Relaxed crystal structures

ZnAlF5 (C2/c), relaxed in r2SCAN:
{"group": "C2/c", "cell": {"a": 7.098, "b": 7.275, "c": 7.003, "beta": 119.48}, "sites": [["Al", "4a", 0, 0, 0], ["Zn", "4b", 0, 0.5, 0], ["F", "4e", 0, 0.0427, 0.25], ["F", "8f", 0.2938, -0.0194, 0.1486], ["F", "8f", 0.0195, 0.2418, -0.0295]]}

ZnAlF5 (Immm), relaxed in r2SCAN:
{"group": "Immm", "cell": {"a": 6.165, "b": 7.375, "c": 3.538}, "sites": [["Al", "2a", 0, 0, 0], ["Zn", "2d", 0.5, 0, 0.5], ["F", "2c", 0.5, 0.5, 0], ["F", "4e", 0.2946, 0, 0], ["F", "4g", 0, 0.2428, 0]]}

SrZnF4 (Cmc21), relaxed in r2SCAN:
{"group": "Cmc2_1", "cell": {"a": 4.012, "b": 14.546, "c": 5.622}, "sites": [["Sr", "4a", 0, 0.8401, 0.445], ["Zn", "4a", 0, 0.4151, -0.0022], ["F", "4a", 0, 0.2965, 0.1995], ["F", "4a", 0, 0.334, 0.7147], ["F", "4a", 0, 0.4624, 0.3499], ["F", "4a", 0, 0.9145, 0.0266]]}

K3Zn2F7 (I4/mmm), relaxed in r2SCAN:
{"group": "I4/mmm", "cell": {"a": 4.049, "c": 21.094}, "sites": [["K", "2b", 0, 0, 0.5], ["K", "4e", 0, 0, 0.3156], ["Zn", "4e", 0, 0, 0.0966], ["F", "2a", 0, 0, 0], ["F", "8g", 0, 0.5, 0.0949], ["F", "4e", 0, 0, 0.1917]]}

ZnRhF5 (C2/c), relaxed in r2SCAN:
{"group": "C2/c", "cell": {"a": 7.35, "b": 7.431, "c": 7.175, "beta": 118.96}, "sites": [["Rh", "4a", 0, 0, 0], ["Zn", "4b", 0, 0.5, 0], ["F", "4e", 0, 0.1045, 0.25], ["F", "8f", 0.3063, -0.0338, 0.1592], ["F", "8f", 0.0324, 0.2552, -0.0523]]}

NaZnF3 (Cmcm), relaxed in r2SCAN:
{"group": "Cmcm", "cell": {"a": 3.034, "b": 10.028, "c": 7.41}, "sites": [["Na", "4c", 0, 0.2541, 0.25], ["Zn", "4a", 0, 0, 0], ["F", "4c", 0, 0.9229, 0.25], ["F", "8f", 0, 0.6303, 0.4402]]}

Rb2ZnF4 (I4/mmm), relaxed in r2SCANh:
{"group": "I4/mmm", "cell": {"a": 4.122, "c": 13.652}, "sites": [["Rb", "4e", 0, 0, 0.3537], ["Zn", "2a", 0, 0, 0], ["F", "4c", 0, 0.5, 0], ["F", "4e", 0, 0, 0.1468]]}
